Relaxed crystal structures

Ti3TaO8 (P-4m2), relaxed in r2SCAN:
{"group": "P-4m2", "cell": {"a": 3.853, "c": 9.606}, "sites": [["Ta", "1a", 0, 0, 0], ["Ti", "1c", 0.5, 0.5, 0.5], ["Ti", "2g", 0, 0.5, 0.2639], ["O", "2e", 0, 0, 0.2082], ["O", "2f", 0.5, 0.5, 0.2937], ["O", "2g", 0, 0.5, 0.0403], ["O", "2g", 0, 0.5, 0.4611]]}

Na3Ti4O8 (R-3m), relaxed in r2SCAN:
{"group": "R-3m", "cell": {"a": 5.967, "c": 16.433}, "sites": [["Na", "9e", 0.5, 0, 0], ["Ti", "3b", 0, 0, 0.5], ["Ti", "9d", 0.5, 0, 0.5], ["O", "6c", 0, 0, 0.2355], ["O", "18h", 0.4971, 0.5029, 0.2317]]}

La7Ti8O24 (R32), relaxed in r2SCAN:
{"group": "R32", "cell": {"a": 11.143, "c": 13.48}, "sites": [["La", "3b", 0, 0, 0.5], ["La", "9d", 0.504, 0, 0], ["La", "9e", 0.4994, 0, 0.5], ["Ti", "6c", 0, 0, 0.2467], ["Ti", "18f", 0.5033, 0.0057, 0.2515], ["O", "9d", 0.282, 0, 0], ["O", "9d", 0.7652, 0, 0], ["O", "18f", 0.2786, 0.5018, 0.0019], ["O", "9e", 0.2191, 0, 0.5], ["O", "9e", 0.7218, 0, 0.5], ["O", "18f", 0.2169, 0.4921, 0.4917]]}

Na6Ti7O14 (R-3), relaxed in r2SCAN:
{"group": "R-3", "cell": {"a": 7.892, "c": 16.393}, "sites": [["Na", "18f", 0.1365, 0.4154, 0.0006], ["Ti", "3b", 0, 0, 0.5], ["Ti", "18f", 0.1581, 0.4418, 0.5007], ["O", "6c", 0, 0, 0.2424], ["O", "18f", 0.1467, 0.4334, 0.2331], ["O", "18f", 0.8605, 0.5781, 0.2327]]}

Ti2NbO6 (I41/amd), relaxed in r2SCAN:
{"group": "I4_1/amd", "origin": 1, "cell": {"a": 3.867, "c": 28.911}, "sites": [["Nb", "4a", 0, 0, 0], ["Ti", "8e", 0, 0, 0.3364], ["O", "8e", 0, 0, 0.0698], ["O", "8e", 0, 0, 0.2644], ["O", "8e", 0, 0, 0.4029]]}

TiNbO4 (I-4m2), relaxed in r2SCAN:
{"group": "I-4m2", "cell": {"a": 3.904, "c": 9.741}, "sites": [["Nb", "2a", 0, 0, 0], ["Ti", "2c", 0, 0.5, 0.25], ["O", "4e", 0, 0, 0.206], ["O", "4f", 0, 0.5, 0.0418]]}

LiTiO2 (Fddd), relaxed in r2SCAN+U:
{"group": "Fddd", "origin": 2, "cell": {"a": 5.734, "b": 5.816, "c": 8.749}, "sites": [["Li", "8a", 0.125, 0.125, 0.125], ["Ti", "8b", 0.125, 0.125, 0.625], ["O", "16g", 0.125, 0.125, 0.3836]]}
